Relaxed point defects in TiSnNi (F-43m)

Each is one defect in a periodic cell, named by the atoms that it adds and removes. Nearby atoms may have rearranged, and its site needn't be the most stable one. Unless it was free, the lattice is the bulk crystal's, which may come from another functional.

One interstitial Ti atom (Ni36Sn36Ti37, charge +3, atomic moments summing to 0.9 μB), relaxed in r2SCAN:
109
Lattice="0 -5.9052 11.8105 11.8105 0 5.9052 -5.9052 11.8105 0" pbc="T T T"
Sn -2.949 5.91 0.01
Ni 1.472 1.481 1.477
Ni -1.468 4.431 1.477
Sn -0.006 0.004 2.935
Ti 0.01 2.958 2.919
Sn 2.959 2.954 2.946
Ti 2.957 0 2.951
Sn 5.902 0.001 2.952
Ti -2.952 5.907 2.955
Sn -0.004 5.913 2.964
Sn -2.95 8.854 2.966
Ti -0.004 8.861 2.962
Ni 1.482 -1.483 4.424
Ni 4.427 1.48 4.428
Ni 1.504 4.456 4.402
Ni -1.474 7.385 4.439
Ni 4.426 7.385 4.421
Ni 1.472 10.335 4.425
Ni -1.478 1.477 4.477
Ti 0.079 -0.079 5.826
Sn 0.069 3.028 5.833
Sn 2.969 0.009 5.91
Ti 5.912 0 5.9
Sn 8.857 -0.002 5.885
Ti 11.802 0.001 5.905
Sn 5.911 2.944 5.91
Ti 8.858 2.948 5.898
Ti 2.988 2.959 5.896
Sn -2.951 5.924 5.913
Ti 0.009 5.942 5.901
Sn 2.959 5.912 5.904
Ti 5.905 5.9 5.902
Ti -2.947 8.861 5.91
Sn 0.001 8.873 5.908
Ti 2.95 8.859 5.9
Sn 5.896 8.852 5.91
Ni 4.43 -1.468 7.385
Ti -1.503 1.445 7.41
Ni 1.421 1.475 7.381
Ni 7.391 1.472 7.377
Ni -1.481 4.381 7.382
Ni 4.428 4.425 7.377
Ni -4.432 7.379 7.39
Ni 1.473 7.383 7.376
Ni 7.385 7.385 7.383
Ni 4.424 10.336 7.377
Ti 8.86 -0.007 8.811
Sn 8.865 2.947 8.838
Sn 5.901 5.907 8.85
Sn 2.955 8.85 8.849
Ti -0.002 -3.004 8.856
Sn 2.955 -2.944 8.856
Sn 0.085 -0.086 8.937
Ti 2.997 -0.002 8.858
Sn 5.917 0.004 8.851
Sn 2.967 2.947 8.851
Sn -3.04 3.04 8.934
Ti 0.072 3.035 8.932
Ti 5.908 2.951 8.851
Ti -2.958 5.945 8.866
Sn -0.009 5.926 8.852
Ti 2.955 5.906 8.852
Ti -0.004 8.855 8.852
Ti 5.905 8.852 8.853
Ni 7.353 -1.508 10.305
Ni -1.468 1.488 10.283
Ni 4.426 1.467 10.331
Ni 1.477 4.433 10.338
Ni 7.376 4.434 10.326
Ni -1.484 7.382 10.332
Ni 4.424 7.374 10.334
Ni 1.499 -1.506 10.362
Ni -4.463 4.453 10.365
Sn 8.778 -0.083 11.721
Ti 8.787 3.034 11.734
Sn -0.007 -2.96 11.803
Ti 2.955 -2.96 11.815
Sn 5.898 -2.96 11.811
Ti 8.855 -3.004 11.804
Sn 2.939 0.001 11.814
Ti 5.861 -0.007 11.808
Ti 2.948 2.946 11.813
Sn 5.884 2.946 11.807
Sn -0.009 2.954 11.834
Sn -2.957 5.909 11.817
Ti -0.005 5.907 11.815
Sn 2.953 5.891 11.812
Ti 5.899 5.897 11.808
Sn 5.904 8.834 11.808
Ti -0.004 0 11.856
Ti -2.955 2.95 11.855
Ni 7.38 -4.434 13.28
Ni 4.428 -1.473 13.279
Ni 10.347 -1.435 13.271
Ni 1.466 1.474 13.287
Ni 7.427 1.487 13.27
Ni -1.486 4.429 13.29
Ni 4.421 4.416 13.287
Sn 8.861 -2.967 14.748
Ti 5.905 -2.957 14.764
Ti 8.791 -0.078 14.83
Ti 2.956 0.005 14.757
Sn 5.896 0.004 14.754
Ti 5.855 2.945 14.764
Sn 2.931 2.95 14.763
Ti 2.946 5.897 14.759
Sn 5.895 5.889 14.757
Ni 10.335 -4.432 16.228
Ni 7.367 -1.494 16.252

Sn in place of one Ni atom (Ni35Sn37Ti36, charge +4), relaxed in r2SCAN:
108
Lattice="0 -5.9052 11.8105 11.8105 0 5.9052 -5.9052 11.8105 0" pbc="T T T"
Sn 1.479 1.476 1.478
Ni -1.482 4.425 1.512
Sn -2.956 8.806 2.945
Ti -2.96 5.89 2.963
Sn -0.002 5.954 2.957
Ti 0.004 8.869 2.97
Sn -0.145 -0.141 3.091
Ti 3.094 -0.141 3.095
Ti -0.143 3.091 3.102
Sn 3.089 3.098 3.095
Ni 1.509 -1.477 4.426
Ni 4.425 1.444 4.431
Ni -1.483 1.506 4.438
Ni 1.439 4.433 4.439
Ni -1.477 7.385 4.436
Ni 4.417 7.369 4.417
Ni 1.474 10.33 4.429
Ti 5.895 -0.016 5.91
Sn 8.809 -0.003 5.905
Sn 5.878 2.946 5.905
Ti 8.799 2.936 5.911
Sn -2.953 5.901 5.886
Ti -0.01 5.913 5.919
Sn 2.944 5.903 5.908
Ti 5.899 5.881 5.903
Sn 8.854 5.876 5.904
Ti 2.945 8.844 5.894
Sn 5.901 8.799 5.897
Sn -5.897 8.86 5.88
Ti -2.935 8.855 5.896
Sn 0.002 8.857 5.909
Ti 0.006 0.007 5.965
Sn 2.943 0.004 5.959
Ti 2.937 2.947 5.969
Sn -0.009 2.955 5.967
Ni 4.426 10.326 7.345
Ni 4.434 -1.474 7.381
Ni 1.472 1.479 7.413
Ni 7.355 1.47 7.378
Ni -1.489 4.441 7.394
Ni 4.409 4.418 7.382
Ni -4.421 7.387 7.357
Ni 1.473 7.385 7.379
Ni 7.379 7.353 7.378
Ti 0.017 -2.957 8.801
Sn 2.956 -2.951 8.811
Ti -2.955 5.912 8.802
Sn 5.897 5.877 8.849
Ti 5.913 8.795 8.844
Ti 5.918 -2.942 8.851
Sn -0.004 0.004 8.889
Ti 2.962 0.008 8.875
Sn 5.884 0.001 8.864
Ti 8.801 0.002 8.851
Sn -2.956 2.95 8.862
Ti 5.883 2.948 8.861
Sn 8.801 2.942 8.859
Ti -0.004 2.96 8.884
Sn 2.941 2.961 8.888
Sn 0.001 5.914 8.86
Ti 2.951 5.907 8.857
Sn 2.954 8.857 8.851
Ni 1.51 -1.47 10.34
Ni 7.393 -1.463 10.323
Ni 4.427 1.487 10.34
Ni -4.459 4.422 10.331
Ni 1.475 4.45 10.347
Ni 7.372 4.426 10.334
Ni -1.467 7.418 10.331
Ni 4.441 7.383 10.315
Ni -1.482 1.48 10.357
Sn -0.14 -2.813 11.673
Ti 3.102 -2.81 11.673
Sn -2.81 5.767 11.667
Sn 5.966 -2.944 11.809
Ti 8.884 -2.949 11.804
Ti 5.915 0.013 11.803
Sn 8.86 0.003 11.816
Ti 0.005 0.058 11.827
Sn 2.952 0.056 11.823
Ti -2.96 2.893 11.818
Sn -0.002 2.98 11.82
Ti 2.956 2.976 11.816
Sn 5.905 2.953 11.812
Ti 8.846 2.962 11.821
Ti 0.063 5.92 11.818
Sn 2.981 5.917 11.804
Ti 5.911 5.902 11.789
Ni 7.412 -4.423 13.287
Ni 4.437 -1.471 13.257
Ni 10.356 -1.471 13.286
Ni 1.471 1.503 13.295
Ni 7.381 1.477 13.288
Ni -1.475 4.433 13.322
Ni 4.433 4.431 13.278
Sn 5.916 5.906 14.708
Ti 5.966 -2.958 14.756
Sn 8.888 -2.949 14.762
Sn 5.909 -0.004 14.762
Ti 8.857 0.002 14.762
Ti 2.946 0.057 14.762
Ti 5.896 2.942 14.752
Sn 2.957 2.974 14.764
Sn 0.053 5.916 14.761
Ti 2.968 5.896 14.755
Ni 10.339 -4.464 16.235
Ni 7.379 -1.498 16.237
Ti 5.77 5.761 17.576

One interstitial Ni atom (Ni37Sn36Ti36, charge +4), relaxed in r2SCAN:
109
Lattice="0 -5.9052 11.8105 11.8105 0 5.9052 -5.9052 11.8105 0" pbc="T T T"
Sn -2.95 5.909 0.001
Ni 1.474 1.48 1.482
Ni -1.473 4.431 1.477
Ti 0.01 2.961 2.928
Sn 2.963 2.957 2.948
Sn -0.001 0.005 2.955
Ti 2.956 -0.003 2.954
Ti -2.954 5.903 2.951
Sn -0.001 5.914 2.954
Sn -2.95 8.856 2.96
Ti -0.002 8.854 2.955
Ni 1.48 -1.478 4.43
Ni 4.43 1.479 4.431
Ni 1.498 4.452 4.408
Ni -1.477 7.378 4.438
Ni 4.43 7.388 4.425
Ni 1.474 10.337 4.428
Ni -1.476 1.478 4.476
Sn 0.059 3.009 5.849
Sn -0.001 -2.951 5.907
Ti 0.041 -0.033 5.869
Sn 2.956 0.007 5.906
Ti 5.909 -0.002 5.904
Sn 8.858 0.004 5.896
Ti 11.804 0.004 5.91
Ti 8.861 2.948 5.908
Ti 2.984 2.961 5.894
Sn 5.915 2.954 5.907
Sn -2.951 5.9 5.908
Ti 0.013 5.929 5.894
Sn 2.962 5.914 5.906
Ti 5.905 5.905 5.905
Ti -2.947 8.853 5.908
Sn 0 8.869 5.903
Ti 2.949 8.858 5.903
Sn 5.898 8.861 5.914
Ni 4.425 -1.473 7.382
Ni -1.469 1.477 7.38
Ni 1.433 1.478 7.381
Ni 7.389 1.475 7.382
Ni -1.477 4.368 7.381
Ni 4.429 4.426 7.379
Ni -4.429 7.38 7.384
Ni 1.468 7.377 7.378
Ni 7.384 7.384 7.381
Ni 4.424 10.341 7.386
Ti 8.848 -0.018 8.833
Ti -0.004 8.847 8.849
Ti 0.014 -2.978 8.87
Sn 2.958 -2.952 8.858
Sn 0.057 -0.044 8.917
Ti 2.98 -0.014 8.865
Sn 5.908 0.003 8.851
Ti 5.906 2.947 8.851
Sn -3.01 3.008 8.912
Ti 0.048 2.981 8.902
Sn 2.959 2.955 8.856
Sn 8.863 2.953 8.856
Ti -2.964 5.924 8.87
Sn -0.002 5.898 8.856
Ti 2.955 5.905 8.858
Sn 5.903 5.909 8.857
Sn 2.951 8.85 8.85
Ti 5.903 8.854 8.858
Ni 7.36 -1.501 10.312
Ni -1.48 1.479 10.289
Ni 4.429 1.472 10.332
Ni 1.479 4.428 10.337
Ni 7.378 4.429 10.332
Ni -1.479 7.373 10.328
Ni 4.428 7.383 10.339
Ni 1.497 -1.495 10.354
Ni -4.452 4.452 10.355
Sn 0.001 -2.955 11.812
Ti 2.96 -2.961 11.815
Sn 5.9 -2.961 11.808
Ti 8.849 -2.978 11.8
Ti 0.009 -0.013 11.836
Sn 2.953 0.003 11.816
Ti 5.884 -0.019 11.798
Sn 8.804 -0.05 11.754
Ti 2.953 2.946 11.814
Ti -2.966 2.961 11.838
Sn -0.006 2.955 11.814
Sn 5.898 2.953 11.81
Ti 8.81 2.974 11.769
Sn -2.953 5.911 11.821
Ti 0.003 5.902 11.814
Sn 2.953 5.902 11.811
Ti 5.901 5.902 11.81
Ni 7.387 -4.427 13.285
Ni 4.436 -1.473 13.283
Ni 10.339 -1.419 13.288
Ni 1.47 1.478 13.283
Ni 7.421 1.476 13.285
Ni -1.478 4.426 13.287
Ni 4.428 4.424 13.287
Sn 5.907 -5.902 14.762
Ti 5.91 -2.959 14.761
Sn 8.861 -2.945 14.759
Ti 2.958 0.005 14.757
Sn 5.903 0.004 14.763
Ti 8.816 -0.028 14.799
Sn 2.942 2.958 14.763
Ti 5.877 2.958 14.769
Ti 2.953 5.902 14.762
Sn 5.897 5.905 14.762
Ni 10.335 -4.421 16.233
Ni 7.381 -1.476 16.24

One Ti vacancy (Ni36Sn36Ti35, charge -4), relaxed in r2SCAN:
107
Lattice="0 -5.9052 11.8105 11.8105 0 5.9052 -5.9052 11.8105 0" pbc="T T T"
Ni -1.463 4.431 1.461
Ni 1.571 1.573 1.569
Sn 0.004 -0.003 2.824
Ti 2.938 0.024 2.935
Ti 0.028 2.936 2.93
Ti -2.95 5.906 2.943
Sn 0.002 5.902 2.95
Sn -2.961 8.866 2.944
Sn 5.901 0.006 2.956
Sn 2.993 3 2.996
Ti 2.959 5.929 2.962
Ti -0.001 8.867 2.954
Ni 1.467 -1.467 4.426
Ni -1.459 1.465 4.415
Ni 4.449 1.492 4.448
Ni 1.488 4.453 4.447
Ni -1.478 7.383 4.427
Ni 4.44 7.396 4.444
Ni 1.475 10.35 4.442
Ti 0.007 -0.005 5.865
Sn 2.965 0 5.894
Ti 5.939 0.003 5.907
Sn 8.98 0.003 5.905
Ti -2.942 2.946 5.879
Sn 0.014 2.944 5.887
Ti 8.881 2.938 5.881
Ti 2.965 2.958 5.917
Sn 5.924 2.972 5.911
Sn -2.956 5.903 5.908
Ti 0 5.906 5.904
Sn 2.961 5.924 5.919
Ti 5.91 5.944 5.91
Ti -2.961 8.856 5.903
Sn 0.003 8.861 5.907
Ti 2.969 8.881 5.931
Sn 5.907 8.984 5.908
Ni 4.423 -1.482 7.385
Ni 1.488 1.473 7.378
Ni 7.386 1.468 7.371
Ni -1.459 4.417 7.357
Ni 4.432 4.433 7.393
Ni -4.444 7.368 7.379
Ni 1.451 7.363 7.393
Ni 7.372 7.384 7.372
Ni 4.334 10.241 7.474
Sn 0.006 -0.018 8.838
Ti 8.878 -0.023 8.835
Sn -2.911 2.913 8.81
Sn 8.871 2.947 8.842
Ti 5.881 8.875 8.84
Ti -0.024 -2.976 8.872
Sn 2.936 -2.966 8.863
Ti 5.88 -2.963 8.864
Ti 2.953 -0.013 8.859
Sn 5.91 -0.001 8.853
Ti 0.012 2.941 8.851
Sn 2.958 2.947 8.863
Ti 5.919 2.951 8.857
Ti -2.974 5.88 8.874
Sn -0.019 5.891 8.866
Ti 2.946 5.894 8.869
Sn 5.905 5.917 8.87
Sn 2.905 8.816 8.897
Ni -4.336 4.335 10.239
Ni 1.465 -1.48 10.341
Ni 7.354 -1.485 10.344
Ni -1.458 1.458 10.318
Ni 4.431 1.475 10.336
Ni 1.472 4.418 10.337
Ni 7.386 4.426 10.327
Ni -1.491 7.365 10.346
Ni 4.412 7.364 10.353
Sn 0 -3.074 11.807
Ti 2.93 -2.971 11.835
Sn 5.878 -2.954 11.814
Ti 8.847 -2.957 11.809
Sn -2.95 0.005 11.804
Ti 0.002 -0.034 11.806
Sn 2.947 -0.005 11.812
Ti 5.905 0.001 11.81
Sn 8.86 -0.004 11.783
Sn -0.012 2.941 11.81
Ti -2.97 2.968 11.786
Ti 2.954 2.952 11.823
Sn 5.906 2.958 11.815
Sn -3.082 5.902 11.813
Ti -0.039 5.9 11.815
Sn 2.932 5.899 11.828
Ti 5.901 5.903 11.842
Sn 5.899 8.854 11.805
Ni 7.356 -4.421 13.277
Ni 10.327 -1.467 13.261
Ni 4.44 -1.449 13.295
Ni 1.479 1.483 13.291
Ni 7.39 1.465 13.259
Ni -1.48 4.439 13.277
Ni 4.436 4.44 13.291
Sn 8.817 -2.911 14.722
Ti 5.906 -2.942 14.768
Sn 5.909 0.028 14.765
Ti 8.863 0 14.751
Sn 2.957 2.969 14.776
Ti 5.93 2.976 14.781
Ti 2.966 5.929 14.785
Sn 5.902 5.906 14.884
Ni 10.24 -4.335 16.145
Ni 7.371 -1.451 16.232

Ni in place of one Sn atom (Ni37Sn35Ti36, charge -4), relaxed in r2SCAN:
108
Lattice="0 -5.9052 11.8105 11.8105 0 5.9052 -5.9052 11.8105 0" pbc="T T T"
Sn -2.954 5.914 0.003
Ni 1.445 1.449 1.448
Ni -1.465 4.454 1.461
Ti -2.941 5.92 2.95
Ti 0.003 8.855 2.94
Sn 0.002 0.001 2.953
Ti 2.953 0.245 2.955
Ni 2.948 2.949 2.953
Ti 0.236 2.954 2.953
Ti 2.956 5.662 2.951
Sn 0.001 5.913 2.957
Sn -2.95 8.933 2.96
Sn -0.002 11.801 2.958
Ni -1.465 1.461 4.447
Ni -1.49 7.401 4.427
Ni 4.448 7.37 4.442
Ni 1.49 10.313 4.421
Ni 1.456 -1.466 4.455
Ni 4.46 1.446 4.458
Ni 1.451 4.457 4.454
Ti 2.959 2.951 5.663
Ti 0.009 0.007 5.902
Sn 2.959 -0.002 5.91
Ti 5.91 -0.006 5.908
Sn 8.857 -0.006 5.904
Ti 11.808 -0.001 5.906
Ti -2.942 2.947 5.901
Sn 5.912 2.944 5.907
Sn 0.003 2.957 5.905
Ti 8.86 2.963 5.908
Sn -2.953 5.914 5.91
Ti 0.001 5.906 5.902
Sn 2.953 5.902 5.904
Ti 5.901 5.895 5.896
Ti 2.962 8.848 5.896
Ti -2.96 8.864 5.92
Sn -0.001 8.857 5.909
Sn 5.908 8.854 5.907
Ni 4.421 -1.492 7.401
Ni 1.457 1.456 7.371
Ni 7.402 1.481 7.396
Ni -1.481 4.43 7.385
Ni 4.457 4.447 7.371
Ni -4.434 7.384 7.395
Ni 1.48 7.383 7.387
Ni 7.393 7.399 7.392
Ni 4.427 10.326 7.384
Ti 0.01 2.942 8.849
Sn 2.961 2.948 8.782
Ti 2.964 5.894 8.848
Ti -0.015 -2.951 8.868
Sn 2.942 -2.956 8.929
Sn -0.011 -0.004 8.857
Ti 2.94 -0.004 8.857
Sn 5.909 -0.001 8.856
Ti 8.867 0.006 8.866
Sn -2.952 2.951 8.857
Ti 5.923 2.958 8.85
Sn 8.928 2.961 8.859
Ti -2.947 5.908 8.867
Sn 0.003 5.901 8.858
Sn 5.917 5.911 8.854
Ti -0.006 8.848 8.866
Sn 2.956 8.852 8.861
Ti 5.914 8.865 8.868
Ni 1.45 -1.462 10.345
Ni 7.388 -1.481 10.331
Ni -1.479 1.477 10.331
Ni 4.427 1.487 10.313
Ni -4.431 4.423 10.329
Ni 1.486 4.415 10.314
Ni 7.394 4.432 10.331
Ni -1.461 7.36 10.344
Ni 4.434 7.374 10.34
Sn -0.008 -2.958 11.81
Sn 5.903 -2.955 11.811
Ti 8.849 -2.964 11.819
Sn 11.803 -2.95 11.821
Ti 0.012 -0.012 11.82
Sn 2.958 -0.002 11.802
Ti 5.904 -0.003 11.807
Sn 8.859 -0.004 11.814
Ti 2.95 2.939 11.793
Ti -2.943 2.959 11.819
Sn 0.002 2.951 11.8
Sn 5.909 2.95 11.8
Sn -2.958 5.905 11.812
Ti -0.008 5.907 11.817
Sn 2.947 5.892 11.803
Ti 5.907 5.901 11.812
Ti 2.951 -2.956 12.052
Ni 7.369 -4.455 13.269
Ni 4.456 -1.453 13.258
Ni 10.315 -1.487 13.298
Ni 1.462 1.463 13.26
Ni 7.386 1.48 13.284
Ni -1.458 4.438 13.265
Ni 4.425 4.415 13.282
Ti 5.675 -2.958 14.764
Sn 8.784 -2.962 14.765
Sn 5.904 -0.004 14.757
Ti 8.85 -0.011 14.771
Sn 2.953 2.881 14.752
Ti 5.902 2.942 14.767
Ti 2.944 5.888 14.755
Sn 5.895 5.899 14.764
Ni 10.315 -4.429 16.227
Ni 7.37 -1.459 16.256

Ni in place of one Sn atom (Ni37Sn35Ti36, charge -3, atomic moments summing to 1 μB), relaxed in r2SCAN:
108
Lattice="0 -5.9052 11.8105 11.8105 0 5.9052 -5.9052 11.8105 0" pbc="T T T"
Ti -0.002 0.004 0.004
Sn -2.955 5.912 0.005
Ni 1.465 1.479 1.472
Ni -1.471 4.447 1.468
Ni 2.924 2.963 2.935
Ti 0.002 8.854 2.944
Sn 0.002 -0.001 2.954
Ti 2.955 0.205 2.957
Ti 0.16 2.936 2.97
Ti 2.974 5.727 2.971
Ti -2.943 5.917 2.953
Sn 0.004 5.908 2.953
Sn -2.95 8.921 2.961
Sn 0 11.802 2.96
Ni -1.471 1.462 4.446
Ni 4.441 1.465 4.442
Ni 1.471 4.433 4.427
Ni -1.484 7.394 4.428
Ni 4.444 7.372 4.443
Ni 1.486 10.318 4.426
Ni 1.46 -1.467 4.451
Ti 2.96 2.952 5.708
Ti 0.006 0.004 5.906
Sn 2.957 -0.003 5.911
Ti 5.906 -0.004 5.908
Sn 8.856 -0.004 5.907
Ti -2.946 2.947 5.904
Sn 5.912 2.945 5.91
Sn 0.003 2.955 5.909
Ti 8.86 2.96 5.91
Sn -2.953 5.911 5.91
Ti 0.002 5.902 5.899
Sn 2.95 5.901 5.909
Ti 5.902 5.897 5.901
Ti -2.958 8.862 5.918
Sn -0.001 8.856 5.91
Ti 2.961 8.85 5.9
Sn 5.908 8.856 5.91
Ni 4.423 -1.488 7.397
Ni 1.462 1.46 7.373
Ni 7.395 1.479 7.394
Ni -1.479 4.43 7.384
Ni 4.449 4.441 7.373
Ni -4.433 7.383 7.394
Ni 1.478 7.381 7.386
Ni 7.391 7.396 7.393
Ni 4.427 10.33 7.386
Sn 2.958 2.947 8.797
Ti -0.012 -2.952 8.869
Sn 2.944 -2.954 8.914
Sn -0.008 -0.003 8.858
Ti 2.942 -0.004 8.861
Sn 5.907 -0.002 8.859
Ti 8.864 0.005 8.868
Ti 0.009 2.943 8.854
Sn -2.953 2.952 8.859
Ti 5.916 2.956 8.855
Sn 8.908 2.959 8.861
Ti -2.947 5.908 8.867
Sn 0.003 5.901 8.859
Ti 2.961 5.894 8.853
Sn 5.913 5.909 8.856
Ti -0.005 8.848 8.866
Sn 2.954 8.853 8.863
Ti 5.912 8.863 8.868
Ni 1.456 -1.466 10.342
Ni 7.384 -1.48 10.336
Ni -1.479 1.477 10.333
Ni 4.425 1.481 10.323
Ni -4.431 4.427 10.333
Ni 1.484 4.417 10.32
Ni 7.39 4.43 10.335
Ni -1.464 7.364 10.344
Ni 4.432 7.375 10.342
Sn -0.004 -2.951 11.816
Sn 5.906 -2.954 11.815
Ti 8.851 -2.963 11.821
Sn 11.805 -2.951 11.821
Ti 0.007 -0.007 11.818
Sn 2.951 -0.006 11.81
Ti 5.899 -0.005 11.812
Sn 8.857 -0.004 11.817
Ti 2.95 2.94 11.8
Sn 5.906 2.949 11.806
Ti -2.945 2.958 11.821
Sn 0.001 2.952 11.805
Sn -2.959 5.903 11.815
Ti -0.006 5.905 11.818
Sn 2.947 5.894 11.808
Ti 5.906 5.902 11.814
Ti 2.968 -2.973 11.985
Ni 7.37 -4.45 13.277
Ni 4.428 -1.474 13.283
Ni 10.319 -1.487 13.298
Ni 1.465 1.468 13.268
Ni 7.382 1.478 13.287
Ni -1.463 4.44 13.273
Ni 4.425 4.417 13.286
Ti 5.714 -2.957 14.768
Sn 8.797 -2.961 14.769
Sn 5.907 -0.004 14.76
Ti 8.852 -0.01 14.772
Sn 2.952 2.896 14.757
Ti 5.901 2.945 14.77
Ti 2.947 5.892 14.76
Sn 5.897 5.901 14.767
Ni 10.321 -4.429 16.236
Ni 7.371 -1.464 16.255
